Relaxed structures: Fm-3m TaN(100) on Fm-3m MgO(100)

8 cells of TaN(100) on 9 of MgO(100), with [010] along [011]; the film is strained by +1.1% and +1.1% in the plane and −0.2% along its normal. The learned potential PET-MAD placed the film on the substrate, for up to three pairs of terminations. DFT then relaxed up to 6 Å on each side of the interface, with the rest of the substrate held and the rest of the film rigid, and the same atoms of each slab alone.

The interface (81 Mg, 48 N, 81 O and 48 Ta atoms), relaxed in r2SCAN+rVV10:
258
Lattice="8.8772 0 0 0 8.8772 0 0 0 44.8" pbc="T T F"
Mg 2.956 0 7.02
Mg 5.915 0 7.02
Mg 8.875 0 7.02
O 1.477 1.479 7.004
O 4.436 1.479 7.004
O 7.396 1.479 7.004
Mg 2.956 2.959 7.02
Mg 5.915 2.959 7.02
Mg 8.875 2.959 7.02
O 1.477 4.438 7.004
O 4.436 4.438 7.004
O 7.396 4.438 7.004
Mg 2.956 5.918 7.02
Mg 5.915 5.918 7.02
Mg 8.875 5.918 7.02
O 1.477 7.397 7.004
O 4.436 7.397 7.004
O 7.396 7.397 7.004
O 2.956 -0.001 9.127
O 5.915 -0.001 9.127
O 8.874 -0.001 9.127
Mg 1.477 1.479 9.108
Mg 4.436 1.479 9.108
Mg 7.395 1.479 9.108
O 2.956 2.958 9.127
O 5.915 2.958 9.127
O 8.874 2.958 9.127
Mg 1.477 4.439 9.108
Mg 4.436 4.439 9.108
Mg 7.395 4.439 9.108
O 2.956 5.918 9.127
O 5.915 5.918 9.127
O 8.874 5.918 9.127
Mg 1.477 7.397 9.108
Mg 4.436 7.397 9.108
Mg 7.395 7.397 9.108
Mg 2.957 0 11.203
Mg 5.916 0 11.203
Mg 8.875 0 11.203
O 1.478 1.479 11.22
O 4.437 1.479 11.22
O 7.396 1.479 11.22
Mg 2.957 2.959 11.203
Mg 5.916 2.959 11.203
Mg 8.875 2.959 11.203
O 1.478 4.438 11.22
O 4.437 4.438 11.22
O 7.396 4.438 11.22
Mg 2.957 5.918 11.203
Mg 5.916 5.918 11.203
Mg 8.875 5.918 11.203
O 1.478 7.397 11.22
O 4.437 7.397 11.22
O 7.396 7.397 11.22
O 0 0 13.303
O 2.959 0 13.303
O 5.918 0 13.303
Mg 1.48 1.48 13.303
Mg 4.439 1.48 13.303
Mg 7.398 1.48 13.303
O 0 2.959 13.303
O 2.959 2.959 13.303
O 5.918 2.959 13.303
Mg 1.48 4.439 13.303
Mg 4.439 4.439 13.303
Mg 7.398 4.439 13.303
O 0 5.918 13.303
O 2.959 5.918 13.303
O 5.918 5.918 13.303
Mg 1.48 7.398 13.303
Mg 4.439 7.398 13.303
Mg 7.398 7.398 13.303
Mg 0 0 15.395
Mg 2.959 0 15.395
Mg 5.918 0 15.395
O 1.48 1.48 15.395
O 4.439 1.48 15.395
O 7.398 1.48 15.395
Mg 0 2.959 15.395
Mg 2.959 2.959 15.395
Mg 5.918 2.959 15.395
O 1.48 4.439 15.395
O 4.439 4.439 15.395
O 7.398 4.439 15.395
Mg 0 5.918 15.395
Mg 2.959 5.918 15.395
Mg 5.918 5.918 15.395
O 1.48 7.398 15.395
O 4.439 7.398 15.395
O 7.398 7.398 15.395
O 0 0 17.488
O 2.959 0 17.488
O 5.918 0 17.488
Mg 1.48 1.48 17.488
Mg 4.439 1.48 17.488
Mg 7.398 1.48 17.488
O 0 2.959 17.488
O 2.959 2.959 17.488
O 5.918 2.959 17.488
Mg 1.48 4.439 17.488
Mg 4.439 4.439 17.488
Mg 7.398 4.439 17.488
O 0 5.918 17.488
O 2.959 5.918 17.488
O 5.918 5.918 17.488
Mg 1.48 7.398 17.488
Mg 4.439 7.398 17.488
Mg 7.398 7.398 17.488
Mg 2.959 0 19.594
O 1.476 1.477 19.592
O 4.441 1.477 19.592
O 7.399 1.477 19.572
Mg 0.004 2.962 19.585
Mg 2.959 2.957 19.592
Mg 5.916 2.961 19.585
O 1.477 4.438 19.59
O 4.44 4.438 19.589
O 7.399 4.436 19.59
Mg 0 5.919 19.592
Mg 2.958 5.921 19.594
Mg 5.918 5.919 19.592
O 1.477 7.402 19.588
O 4.44 7.402 19.592
O 7.399 7.402 19.592
Mg 0.004 8.874 19.584
Mg 5.914 8.874 19.586
Mg 7.406 1.469 21.611
O 5.937 0.028 21.707
O 8.865 0.014 21.712
Mg 1.494 1.486 21.714
Mg 4.421 1.482 21.707
O 5.949 2.929 21.7
O 8.848 2.937 21.701
O 2.962 2.965 21.666
Mg 1.48 4.422 21.696
Mg 4.44 4.434 21.691
Mg 7.397 4.456 21.699
O 0.02 5.925 21.686
O 2.946 5.939 21.694
O 5.909 5.916 21.669
Mg 1.465 7.41 21.686
Mg 4.457 7.402 21.702
Mg 7.391 7.387 21.712
O 2.954 8.854 21.698
O 4.444 4.435 23.747
Mg 2.955 5.919 23.731
O 7.392 7.383 23.748
Mg -0.001 0.001 23.834
Mg 5.919 0.007 23.82
O 1.492 1.486 23.758
O 4.428 1.481 23.778
Mg 5.923 2.96 23.761
Mg 8.874 2.962 23.799
O 1.473 4.424 23.774
O 7.399 4.45 23.772
Mg 0.01 5.908 23.804
Mg 5.902 5.901 23.847
O 4.463 7.404 23.819
Mg 2.962 8.866 23.818
Mg 2.969 2.981 23.869
O 1.448 7.417 23.949
O 7.426 1.451 24.2
N 3.166 3.375 26.264
N 5.409 5.605 26.312
N 0.955 5.583 26.427
N 5.386 1.13 26.485
N 7.619 3.447 26.491
N 3.175 7.873 26.453
N 0.93 1.132 26.632
N 7.598 7.875 26.617
Ta 7.511 1.326 26.651
Ta 1.059 7.69 26.729
Ta 3.258 1.269 26.812
Ta 1.049 3.463 26.803
Ta 5.312 3.479 26.816
Ta 3.227 5.536 26.844
Ta 7.576 5.57 26.808
Ta 5.301 7.706 26.771
Ta 5.335 1.222 28.731
Ta 7.558 3.223 28.717
Ta 3.108 3.315 28.717
Ta 0.849 5.698 28.721
Ta 5.362 5.671 28.722
Ta 3.081 7.756 28.722
Ta 0.791 1.264 28.766
Ta 7.547 7.668 28.756
N 7.517 0.993 28.852
N 3.069 1.087 28.904
N 5.356 3.438 28.92
N 0.884 3.48 28.908
N 7.554 5.437 28.911
N 3.106 5.556 28.933
N 0.871 7.932 28.88
N 5.338 7.905 28.886
N 1.002 1.218 30.939
N 5.444 1.243 30.912
N 3.168 3.357 30.897
N 7.612 3.377 30.931
N 1 5.667 30.901
N 5.438 5.685 30.884
N 3.191 7.801 30.914
N 7.634 7.827 30.947
Ta 3.239 1.143 31.131
Ta 7.666 1.166 31.106
Ta 0.968 3.471 31.148
Ta 3.237 5.584 31.138
Ta 7.669 5.609 31.118
Ta 0.992 7.881 31.147
Ta 5.414 7.91 31.145
Ta 5.397 3.488 31.153
Ta 0.652 1.039 33.117
Ta 5.091 1.039 33.117
Ta 2.872 3.259 33.117
Ta 7.31 3.259 33.117
Ta 0.652 5.478 33.117
Ta 5.091 5.478 33.117
Ta 2.872 7.697 33.117
Ta 7.31 7.697 33.117
N 2.861 1.033 33.293
N 7.3 1.033 33.293
N 0.642 3.252 33.293
N 5.081 3.252 33.293
N 2.861 5.471 33.293
N 7.3 5.471 33.293
N 0.642 7.69 33.293
N 5.081 7.69 33.293
N 0.735 1.105 35.306
N 5.173 1.105 35.306
N 2.954 3.324 35.306
N 7.393 3.324 35.306
N 0.735 5.544 35.306
N 5.173 5.544 35.306
N 2.954 7.763 35.306
N 7.393 7.763 35.306
Ta 2.954 1.104 35.541
Ta 7.392 1.104 35.541
Ta 0.734 3.323 35.541
Ta 5.173 3.323 35.541
Ta 2.954 5.542 35.541
Ta 7.392 5.542 35.541
Ta 0.734 7.761 35.541
Ta 5.173 7.761 35.541
Ta 0.64 1.043 37.459
Ta 5.079 1.043 37.459
Ta 2.859 3.263 37.459
Ta 7.298 3.263 37.459
Ta 0.64 5.482 37.459
Ta 5.079 5.482 37.459
Ta 2.859 7.701 37.459
Ta 7.298 7.701 37.459
N 2.862 1.046 37.809
N 7.3 1.046 37.809
N 0.643 3.265 37.809
N 5.081 3.265 37.809
N 2.862 5.485 37.809
N 7.3 5.485 37.809
N 0.643 7.704 37.809
N 5.081 7.704 37.809

The strained slab of Fm-3m TaN(100) alone (48 N and 48 Ta atoms), relaxed in r2SCAN+rVV10:
96
Lattice="8.8772 0 0 0 8.8772 0 0 0 25.6" pbc="T T F"
N 1.117 1.265 7.114
N 5.556 1.266 7.116
N 3.346 3.52 7.12
N 7.784 3.52 7.119
N 1.117 5.704 7.116
N 5.556 5.703 7.114
N 3.345 7.958 7.119
N 7.785 7.959 7.12
Ta 3.339 1.315 7.493
Ta 7.78 1.311 7.494
Ta 1.134 3.478 7.493
Ta 5.577 3.476 7.493
Ta 3.342 5.749 7.494
Ta 7.778 5.753 7.493
Ta 1.139 7.915 7.493
Ta 5.573 7.916 7.493
Ta 1.088 1.353 9.419
Ta 5.526 1.354 9.42
Ta 3.232 3.392 9.416
Ta 7.67 3.392 9.416
Ta 1.087 5.793 9.42
Ta 5.526 5.792 9.419
Ta 3.231 7.83 9.416
Ta 7.67 7.83 9.416
N 3.311 1.171 9.595
N 7.749 1.171 9.596
N 1.019 3.576 9.597
N 5.458 3.577 9.598
N 3.31 5.609 9.596
N 7.749 5.609 9.595
N 1.019 8.015 9.598
N 5.458 8.015 9.597
N 1.181 1.34 11.601
N 5.619 1.34 11.601
N 3.337 3.467 11.618
N 7.775 3.467 11.617
N 1.181 5.779 11.601
N 5.62 5.778 11.601
N 3.336 7.905 11.617
N 7.775 7.905 11.618
Ta 3.414 1.247 11.823
Ta 7.852 1.248 11.823
Ta 1.122 3.576 11.833
Ta 5.561 3.577 11.834
Ta 3.414 5.687 11.823
Ta 7.852 5.686 11.823
Ta 1.122 8.016 11.834
Ta 5.56 8.015 11.833
Ta 0.815 1.14 13.809
Ta 5.254 1.14 13.809
Ta 3.034 3.36 13.809
Ta 7.473 3.36 13.809
Ta 0.815 5.579 13.809
Ta 5.254 5.579 13.809
Ta 3.034 7.798 13.809
Ta 7.473 7.798 13.809
N 3.024 1.134 13.985
N 7.463 1.134 13.985
N 0.805 3.353 13.985
N 5.243 3.353 13.985
N 3.024 5.572 13.985
N 7.463 5.572 13.985
N 0.805 7.792 13.985
N 5.243 7.792 13.985
N 0.897 1.206 15.998
N 5.336 1.206 15.998
N 3.117 3.425 15.998
N 7.555 3.425 15.998
N 0.897 5.645 15.998
N 5.336 5.645 15.998
N 3.117 7.864 15.998
N 7.555 7.864 15.998
Ta 3.117 1.205 16.233
Ta 7.555 1.205 16.233
Ta 0.897 3.424 16.233
Ta 5.336 3.424 16.233
Ta 3.117 5.643 16.233
Ta 7.555 5.643 16.233
Ta 0.897 7.863 16.233
Ta 5.336 7.863 16.233
Ta 0.803 1.145 18.151
Ta 5.242 1.145 18.151
Ta 3.022 3.364 18.151
Ta 7.461 3.364 18.151
Ta 0.803 5.583 18.151
Ta 5.242 5.583 18.151
Ta 3.022 7.803 18.151
Ta 7.461 7.803 18.151
N 3.025 1.147 18.501
N 7.463 1.147 18.501
N 0.805 3.367 18.501
N 5.244 3.367 18.501
N 3.025 5.586 18.501
N 7.463 5.586 18.501
N 0.805 7.805 18.501
N 5.244 7.805 18.501
